Relaxed structures: Cmcm ZrSi2(010) on P63/mmc SrCuAs(10-10)

5 cells of ZrSi2(010) on 2 of SrCuAs(10-10), with [10-2] along [1-210]; the film is strained by +3.7% and +3.3% in the plane and −2.2% along its normal. The learned potential PET-MAD placed the film on the substrate, for up to three pairs of terminations. DFT then relaxed up to 6 Å on each side of the interface, with the rest of the substrate held and the rest of the film rigid, and the same atoms of each slab alone.

The interface (24 As, 24 Cu, 40 Si, 24 Sr and 20 Zr atoms), relaxed in r2SCAN+rVV10:
132
Lattice="8.484 0 0 0 8.5123 0 0 0 50.4" pbc="T T F"
Cu 2.121 6.383 7.233
Cu 6.363 6.383 7.233
As 0 6.378 8.068
As 4.242 6.378 8.068
Sr 2.124 0.025 9.339
Sr 6.366 0.025 9.339
Sr 2.122 4.232 9.336
Sr 6.364 4.232 9.336
As 0.001 2.127 10.462
As 4.243 2.127 10.462
Cu 4.239 6.385 10.507
Cu 8.482 6.385 10.507
Cu 2.122 2.131 11.729
Cu 6.364 2.131 11.729
As 2.119 6.383 11.718
As 6.361 6.383 11.718
Sr 0 0 12.948
Sr 4.242 0 12.948
Sr 0 4.256 12.948
Sr 4.242 4.256 12.948
As 2.121 2.128 14.173
As 6.363 2.128 14.173
Cu 2.121 6.384 14.173
Cu 6.363 6.384 14.173
Cu 0 2.128 15.398
Cu 4.242 2.128 15.398
As 0 6.384 15.398
As 4.242 6.384 15.398
Sr 2.121 0 16.622
Sr 6.363 0 16.622
Sr 2.121 4.256 16.622
Sr 6.363 4.256 16.622
As 0 2.128 17.847
As 4.242 2.128 17.847
Cu 0 6.384 17.847
Cu 4.242 6.384 17.847
Cu 2.121 2.128 19.071
Cu 6.363 2.128 19.071
As 2.121 6.384 19.071
As 6.363 6.384 19.071
Sr 0 0 20.296
Sr 4.242 0 20.296
Sr 0 4.256 20.296
Sr 4.242 4.256 20.296
As 2.121 2.128 21.52
As 6.363 2.128 21.52
Cu 2.121 6.384 21.52
Cu 6.363 6.384 21.52
Cu 0 2.128 22.745
Cu 4.242 2.128 22.745
As 0 6.384 22.745
As 4.242 6.384 22.745
Sr 2.12 4.298 23.982
Sr 6.37 4.291 23.991
Sr 2.124 8.469 23.979
Sr 6.364 8.483 23.991
As 4.255 2.127 25.159
As 8.462 2.132 25.18
Cu 0.015 6.393 25.214
Cu 4.252 6.415 25.217
Cu 2.123 2.117 26.147
Cu 6.351 2.098 26.291
As 2.146 6.389 26.41
As 6.372 6.402 26.397
Sr 4.301 4.338 27.676
Sr 0.042 4.473 27.825
Sr 8.479 8.334 27.823
Sr 4.278 8.369 27.97
As 2.112 2.039 28.456
As 6.472 2.208 28.62
Cu 0.125 2.162 29.838
Cu 3.092 3.13 30.381
Si 5.122 2.073 30.731
Si 2.018 1.104 30.947
Si 4.059 5.15 30.863
Si 0.446 6.454 30.915
Si 6.456 5.684 30.955
Si 2.951 7.321 30.99
Si 5.594 8.195 31.049
Si 8.075 0.272 31.147
Si 1.047 4.07 31.106
Si 7.136 3.321 31.218
Zr 2.993 3.111 33.115
Zr 6.421 1.388 33.189
Zr 4.716 6.53 33.175
Zr 1.33 8.157 33.222
Zr 8.081 4.851 33.287
Si 5.542 3.952 33.846
Si 3.867 0.579 33.85
Si 0.474 2.251 33.858
Si 2.177 5.64 33.878
Si 7.253 7.375 33.909
Si 2.165 1.403 35.419
Si 7.255 3.106 35.419
Si 3.862 4.808 35.419
Si 0.468 6.511 35.419
Si 5.559 8.213 35.419
Zr 8.103 0.552 36.18
Zr 4.709 2.255 36.18
Zr 1.315 3.957 36.18
Zr 6.406 5.66 36.18
Zr 3.012 7.362 36.18
Si 3.863 0.552 38.284
Si 6.407 1.403 38.279
Si 0.469 2.254 38.284
Si 3.014 3.106 38.279
Si 5.559 3.957 38.284
Si 8.104 4.808 38.279
Si 2.166 5.659 38.284
Si 4.71 6.511 38.279
Si 7.256 7.362 38.284
Si 1.317 8.213 38.279
Zr 2.161 1.401 40.366
Zr 7.252 3.104 40.366
Zr 3.858 4.806 40.366
Zr 0.465 6.509 40.366
Zr 5.555 8.211 40.366
Si 8.102 0.55 41.212
Si 4.708 2.252 41.212
Si 1.315 3.955 41.212
Si 6.405 5.657 41.212
Si 3.012 7.36 41.212
Si 6.401 1.402 42.901
Si 3.007 3.105 42.901
Si 8.098 4.807 42.901
Si 4.704 6.51 42.901
Si 1.311 8.212 42.901
Zr 3.857 0.551 43.186
Zr 0.463 2.254 43.186
Zr 5.554 3.956 43.186
Zr 2.16 5.659 43.186
Zr 7.251 7.361 43.186

The strained slab of Cmcm ZrSi2(010) alone (40 Si and 20 Zr atoms), relaxed in r2SCAN+rVV10:
60
Lattice="8.484 0 0 0 8.5123 0 0 0 25.6" pbc="T T F"
Si 7.284 3.584 6.645
Si 5.306 7.829 6.636
Si 8.471 0.603 6.711
Si 3.323 4.576 6.66
Si 4.36 2.435 6.764
Si 6.714 5.887 6.793
Si 0.515 6.847 6.811
Si 3.051 6.999 6.792
Si 2.165 1.501 6.931
Si 1.18 3.709 6.923
Zr 6.392 1.464 8.53
Zr 8.129 4.888 8.985
Zr 4.73 6.46 8.981
Zr 1.402 8.223 9.025
Zr 2.984 3.111 9.102
Si 3.922 0.581 9.604
Si 0.434 2.258 9.552
Si 5.583 3.946 9.575
Si 2.184 5.68 9.62
Si 7.262 7.432 9.552
Si 2.173 1.425 11.154
Si 7.263 3.127 11.154
Si 3.87 4.83 11.154
Si 0.476 6.532 11.154
Si 5.567 8.235 11.154
Zr 8.111 0.574 11.915
Zr 4.717 2.276 11.915
Zr 1.323 3.979 11.915
Zr 6.414 5.681 11.915
Zr 3.02 7.384 11.915
Si 3.871 0.574 14.02
Si 6.415 1.425 14.015
Si 0.477 2.276 14.02
Si 3.022 3.127 14.015
Si 5.567 3.978 14.02
Si 8.112 4.83 14.015
Si 2.174 5.681 14.02
Si 4.718 6.532 14.015
Si 7.264 7.383 14.02
Si 1.325 8.235 14.015
Zr 2.169 1.423 16.102
Zr 7.26 3.125 16.102
Zr 3.866 4.828 16.102
Zr 0.473 6.53 16.102
Zr 5.563 8.233 16.102
Si 8.11 0.571 16.947
Si 4.716 2.274 16.947
Si 1.323 3.976 16.947
Si 6.413 5.679 16.947
Si 3.02 7.381 16.947
Si 6.409 1.424 18.637
Si 3.015 3.126 18.637
Si 8.106 4.829 18.637
Si 4.712 6.531 18.637
Si 1.319 8.234 18.637
Zr 3.865 0.573 18.922
Zr 0.471 2.276 18.922
Zr 5.562 3.978 18.922
Zr 2.168 5.681 18.922
Zr 7.259 7.383 18.922

The interface (24 As, 24 Cu, 40 Si, 24 Sr and 20 Zr atoms), relaxed in r2SCAN+rVV10:
132
Lattice="8.484 0 0 0 8.5123 0 0 0 50.4" pbc="T T F"
Cu 2.121 6.383 7.062
Cu 6.363 6.383 7.062
As 0 6.378 7.897
As 4.242 6.378 7.897
Sr 2.124 0.025 9.167
Sr 6.366 0.025 9.167
Sr 2.122 4.232 9.165
Sr 6.364 4.232 9.165
As 0.001 2.127 10.291
As 4.243 2.127 10.291
Cu 4.239 6.385 10.335
Cu 8.482 6.385 10.335
As 2.119 6.383 11.547
As 6.361 6.383 11.547
Cu 2.122 2.131 11.558
Cu 6.364 2.131 11.558
Sr 0 0 12.777
Sr 4.242 0 12.777
Sr 0 4.256 12.777
Sr 4.242 4.256 12.777
As 2.121 2.128 14.001
As 6.363 2.128 14.001
Cu 2.121 6.384 14.001
Cu 6.363 6.384 14.001
Cu 0 2.128 15.226
Cu 4.242 2.128 15.226
As 0 6.384 15.226
As 4.242 6.384 15.226
Sr 2.121 0 16.45
Sr 6.363 0 16.45
Sr 2.121 4.256 16.45
Sr 6.363 4.256 16.45
As 0 2.128 17.675
As 4.242 2.128 17.675
Cu 0 6.384 17.675
Cu 4.242 6.384 17.675
Cu 2.121 2.128 18.899
Cu 6.363 2.128 18.899
As 2.121 6.384 18.899
As 6.363 6.384 18.899
Sr 0 0 20.124
Sr 4.242 0 20.124
Sr 0 4.256 20.124
Sr 4.242 4.256 20.124
As 2.121 2.128 21.349
As 6.363 2.128 21.349
Cu 2.121 6.384 21.349
Cu 6.363 6.384 21.349
Cu 0 2.128 22.573
Cu 4.242 2.128 22.573
As 0 6.384 22.573
As 4.242 6.384 22.573
Sr 2.121 4.26 23.802
Sr 6.367 4.26 23.787
Sr 2.121 8.509 23.802
Sr 6.359 8.509 23.787
As 4.244 2.127 25.026
As 8.482 2.13 25.026
Cu 0.011 6.364 25.001
Cu 4.231 6.406 25.001
Cu 2.121 2.128 26.173
Cu 6.363 2.128 26.172
As 2.121 6.385 26.247
As 6.363 6.385 26.169
Sr 4.314 4.382 27.398
Sr 8.413 8.387 27.399
Sr 0.018 4.387 27.622
Sr 4.224 8.382 27.625
As 2.122 2.129 28.505
As 6.364 2.128 28.581
Cu 8.414 1.787 29.666
Cu 4.315 2.473 29.666
Si 6.366 6.385 30.103
Zr 5.646 0.374 31.073
Zr 7.085 3.884 31.074
Zr 2.123 2.129 31.204
Zr 3.914 5.572 31.173
Zr 0.334 7.198 31.174
Si 1.247 4.699 31.698
Si 3 8.072 31.696
Si 8.072 1.252 31.86
Si 4.658 3.006 31.86
Si 7.985 5.559 33.146
Si 4.745 7.212 33.146
Si 1.293 0.402 33.305
Si 6.365 2.129 33.287
Si 2.954 3.856 33.306
Zr 3.836 1.266 34.062
Zr 0.411 2.993 34.062
Zr 5.503 4.659 34.09
Zr 2.123 6.385 34.055
Zr 7.226 8.112 34.09
Si 5.517 0.427 36.162
Si 8.063 1.278 36.167
Si 2.123 2.129 36.162
Si 4.669 2.98 36.167
Si 7.214 3.832 36.162
Si 1.276 4.683 36.167
Si 3.82 5.534 36.162
Si 6.366 6.385 36.167
Si 0.427 7.237 36.162
Si 2.973 8.088 36.167
Zr 1.273 0.426 38.268
Zr 6.363 2.128 38.268
Zr 2.97 3.831 38.268
Zr 8.06 5.533 38.268
Zr 4.666 7.236 38.268
Si 3.819 1.276 39.028
Si 0.426 2.979 39.028
Si 5.516 4.681 39.028
Si 2.123 6.384 39.028
Si 7.213 8.086 39.028
Si 5.512 0.427 40.566
Si 2.119 2.129 40.566
Si 7.209 3.832 40.566
Si 3.815 5.534 40.566
Si 0.422 7.237 40.566
Zr 8.056 1.275 41.255
Zr 4.663 2.978 41.255
Zr 1.269 4.68 41.255
Zr 6.36 6.383 41.255
Zr 2.966 8.085 41.255
Si 1.272 0.437 43.377
Si 3.829 1.269 43.382
Si 6.362 2.14 43.377
Si 0.435 2.971 43.382
Si 2.969 3.842 43.377
Si 5.525 4.674 43.382
Si 8.059 5.545 43.377
Si 2.132 6.376 43.382
Si 4.665 7.247 43.377
Si 7.222 8.079 43.382

The strained slab of Cmcm ZrSi2(010) alone (40 Si and 20 Zr atoms), relaxed in r2SCAN+rVV10:
60
Lattice="8.484 0 0 0 8.5123 0 0 0 25.6" pbc="T T F"
Zr 5.518 0.427 6.726
Zr 2.122 2.131 6.726
Zr 7.213 3.832 6.725
Zr 3.82 5.535 6.727
Zr 0.425 7.238 6.725
Si 8.061 1.279 7.001
Si 4.668 2.981 7.012
Si 1.274 4.684 7.005
Si 6.365 6.386 7.002
Si 2.971 8.089 7.018
Si 1.273 0.429 8.721
Si 6.366 2.129 8.72
Si 2.971 3.833 8.721
Si 8.062 5.535 8.72
Si 4.67 7.237 8.721
Zr 3.82 1.279 9.557
Zr 0.426 2.982 9.557
Zr 5.517 4.684 9.557
Zr 2.124 6.387 9.557
Zr 7.214 8.089 9.558
Si 5.519 0.429 11.64
Si 8.065 1.28 11.645
Si 2.125 2.131 11.64
Si 4.671 2.983 11.645
Si 7.216 3.834 11.64
Si 1.278 4.685 11.645
Si 3.822 5.536 11.64
Si 6.368 6.388 11.645
Si 0.428 7.239 11.64
Si 2.974 8.09 11.645
Zr 1.274 0.428 13.746
Zr 6.365 2.131 13.746
Zr 2.971 3.833 13.746
Zr 8.062 5.536 13.746
Zr 4.668 7.238 13.746
Si 3.821 1.279 14.506
Si 0.427 2.981 14.506
Si 5.518 4.684 14.506
Si 2.124 6.386 14.506
Si 7.215 8.089 14.506
Si 5.514 0.429 16.044
Si 2.12 2.132 16.044
Si 7.211 3.834 16.044
Si 3.817 5.537 16.044
Si 0.423 7.239 16.044
Zr 8.058 1.278 16.733
Zr 4.665 2.98 16.733
Zr 1.271 4.683 16.733
Zr 6.362 6.385 16.733
Zr 2.968 8.088 16.733
Si 1.274 0.44 18.855
Si 3.83 1.271 18.86
Si 6.364 2.142 18.855
Si 0.437 2.974 18.86
Si 2.97 3.845 18.855
Si 5.527 4.676 18.86
Si 8.061 5.547 18.855
Si 2.133 6.379 18.86
Si 4.667 7.249 18.855
Si 7.224 8.081 18.86

The interface (24 As, 24 Cu, 40 Si, 24 Sr and 20 Zr atoms), relaxed in r2SCAN+rVV10:
132
Lattice="8.484 0 0 0 8.5123 0 0 0 50.4" pbc="T T F"
Cu 2.121 6.383 7.212
Cu 6.363 6.383 7.212
As 0 6.378 8.047
As 4.242 6.378 8.047
Sr 2.124 0.025 9.318
Sr 6.366 0.025 9.318
Sr 2.122 4.232 9.315
Sr 6.364 4.232 9.315
As 0.001 2.127 10.441
As 4.243 2.127 10.441
Cu 4.239 6.385 10.486
Cu 8.482 6.385 10.486
Cu 2.122 2.131 11.708
Cu 6.364 2.131 11.708
As 2.119 6.383 11.697
As 6.361 6.383 11.697
Sr 0 0 12.927
Sr 4.242 0 12.927
Sr 0 4.256 12.927
Sr 4.242 4.256 12.927
As 2.121 2.128 14.151
As 6.363 2.128 14.151
Cu 2.121 6.384 14.151
Cu 6.363 6.384 14.151
Cu 0 2.128 15.376
Cu 4.242 2.128 15.376
As 0 6.384 15.376
As 4.242 6.384 15.376
Sr 2.121 0 16.6
Sr 6.363 0 16.6
Sr 2.121 4.256 16.6
Sr 6.363 4.256 16.6
As 0 2.128 17.825
As 4.242 2.128 17.825
Cu 0 6.384 17.825
Cu 4.242 6.384 17.825
Cu 2.121 2.128 19.05
Cu 6.363 2.128 19.05
As 2.121 6.384 19.05
As 6.363 6.384 19.05
Sr 0 0 20.274
Sr 4.242 0 20.274
Sr 0 4.256 20.274
Sr 4.242 4.256 20.274
As 2.121 2.128 21.499
As 6.363 2.128 21.499
Cu 2.121 6.384 21.499
Cu 6.363 6.384 21.499
Cu 0 2.128 22.723
Cu 4.242 2.128 22.723
As 0 6.384 22.723
As 4.242 6.384 22.723
Sr 2.122 4.267 23.949
Sr 6.364 8.5 23.947
Sr 6.364 4.268 23.951
Sr 2.12 8.499 23.951
Cu 4.241 6.389 25.149
As 0.005 2.13 25.173
As 4.238 2.13 25.188
Cu 0.001 6.386 25.155
Cu 2.116 2.123 26.322
Cu 6.37 2.114 26.292
As 2.122 6.397 26.362
As 6.363 6.375 26.356
Sr 0.065 4.378 27.664
Sr 4.213 4.418 27.653
Sr 4.29 8.379 27.675
Sr 8.409 8.377 27.684
As 2.035 1.935 28.707
As 6.435 2.268 28.651
Cu 4.246 2.189 29.595
Cu 8.462 2.166 29.958
Si 1.655 5.615 30.751
Si 6.799 7.27 30.765
Si 3.373 0.47 30.873
Si 5.075 3.903 30.907
Zr 2.47 3.083 31.446
Zr 4.228 6.441 31.415
Zr 5.993 1.289 31.45
Zr 7.594 4.791 31.485
Zr 0.864 8.11 31.484
Si 8.467 2.195 32.237
Si 4.23 2.188 33.491
Si 3.427 4.742 33.507
Si 5.93 5.629 33.528
Si 8.466 6.444 33.536
Si 2.523 7.262 33.528
Si 5.028 8.153 33.505
Si 7.547 0.335 33.573
Si 1.81 1.268 33.581
Si 6.641 3.109 33.579
Si 0.921 4.042 33.57
Zr 3.377 0.487 35.672
Zr 8.468 2.19 35.672
Zr 5.074 3.893 35.672
Zr 1.681 5.595 35.672
Zr 6.771 7.297 35.672
Si 5.924 1.338 36.431
Si 2.53 3.041 36.431
Si 7.621 4.743 36.431
Si 4.227 6.446 36.431
Si 0.834 8.148 36.431
Si 7.622 0.488 37.946
Si 4.228 2.191 37.946
Si 0.834 3.893 37.946
Si 5.925 5.596 37.946
Si 2.531 7.298 37.946
Zr 1.681 1.34 38.707
Zr 6.772 3.042 38.707
Zr 3.378 4.745 38.707
Zr 8.469 6.447 38.707
Zr 5.075 8.15 38.707
Si 3.381 0.489 40.844
Si 5.925 1.343 40.848
Si 8.472 2.192 40.844
Si 2.531 3.045 40.848
Si 5.078 3.894 40.844
Si 7.622 4.748 40.848
Si 1.685 5.596 40.844
Si 4.228 6.45 40.848
Si 6.775 7.299 40.844
Si 0.834 8.153 40.848
Zr 7.617 0.486 42.936
Zr 4.223 2.189 42.936
Zr 0.83 3.891 42.936
Zr 5.92 5.594 42.936
Zr 2.526 7.296 42.936
Si 1.677 1.336 43.361
Si 6.768 3.039 43.361
Si 3.374 4.741 43.361
Si 8.465 6.444 43.361
Si 5.071 8.146 43.361

The strained slab of Cmcm ZrSi2(010) alone (40 Si and 20 Zr atoms), relaxed in r2SCAN+rVV10:
60
Lattice="8.484 0 0 0 8.5123 0 0 0 25.6" pbc="T T F"
Si 3.382 0.49 6.655
Si 8.472 2.192 6.655
Si 5.08 3.894 6.669
Si 1.688 5.598 6.66
Si 6.779 7.299 6.652
Zr 5.928 1.338 7.089
Zr 2.532 3.043 7.089
Zr 7.627 4.746 7.089
Zr 4.234 6.451 7.089
Zr 0.838 8.152 7.09
Si 7.625 0.491 9.174
Si 1.687 1.341 9.183
Si 4.232 2.194 9.173
Si 6.776 3.044 9.182
Si 0.838 3.896 9.174
Si 3.385 4.746 9.181
Si 5.928 5.596 9.173
Si 8.475 6.449 9.182
Si 2.535 7.3 9.174
Si 5.08 8.152 9.183
Zr 3.384 0.491 11.296
Zr 8.474 2.193 11.296
Zr 5.081 3.896 11.296
Zr 1.687 5.598 11.296
Zr 6.777 7.301 11.296
Si 5.93 1.341 12.055
Si 2.537 3.044 12.055
Si 7.627 4.746 12.055
Si 4.234 6.449 12.055
Si 0.84 8.151 12.055
Si 7.628 0.491 13.571
Si 4.234 2.194 13.571
Si 0.841 3.896 13.571
Si 5.931 5.599 13.571
Si 2.538 7.301 13.571
Zr 1.688 1.343 14.332
Zr 6.778 3.046 14.332
Zr 3.385 4.748 14.332
Zr 8.475 6.45 14.332
Zr 5.082 8.153 14.332
Si 3.388 0.492 16.468
Si 5.931 1.346 16.472
Si 8.478 2.195 16.468
Si 2.538 3.049 16.472
Si 5.085 3.897 16.468
Si 7.628 4.751 16.472
Si 1.691 5.6 16.468
Si 4.234 6.453 16.472
Si 6.781 7.302 16.468
Si 0.841 8.156 16.472
Zr 7.623 0.489 18.56
Zr 4.23 2.192 18.56
Zr 0.836 3.894 18.56
Zr 5.926 5.597 18.56
Zr 2.533 7.299 18.56
Si 1.684 1.339 18.985
Si 6.774 3.042 18.985
Si 3.381 4.744 18.985
Si 8.471 6.447 18.985
Si 5.077 8.149 18.985
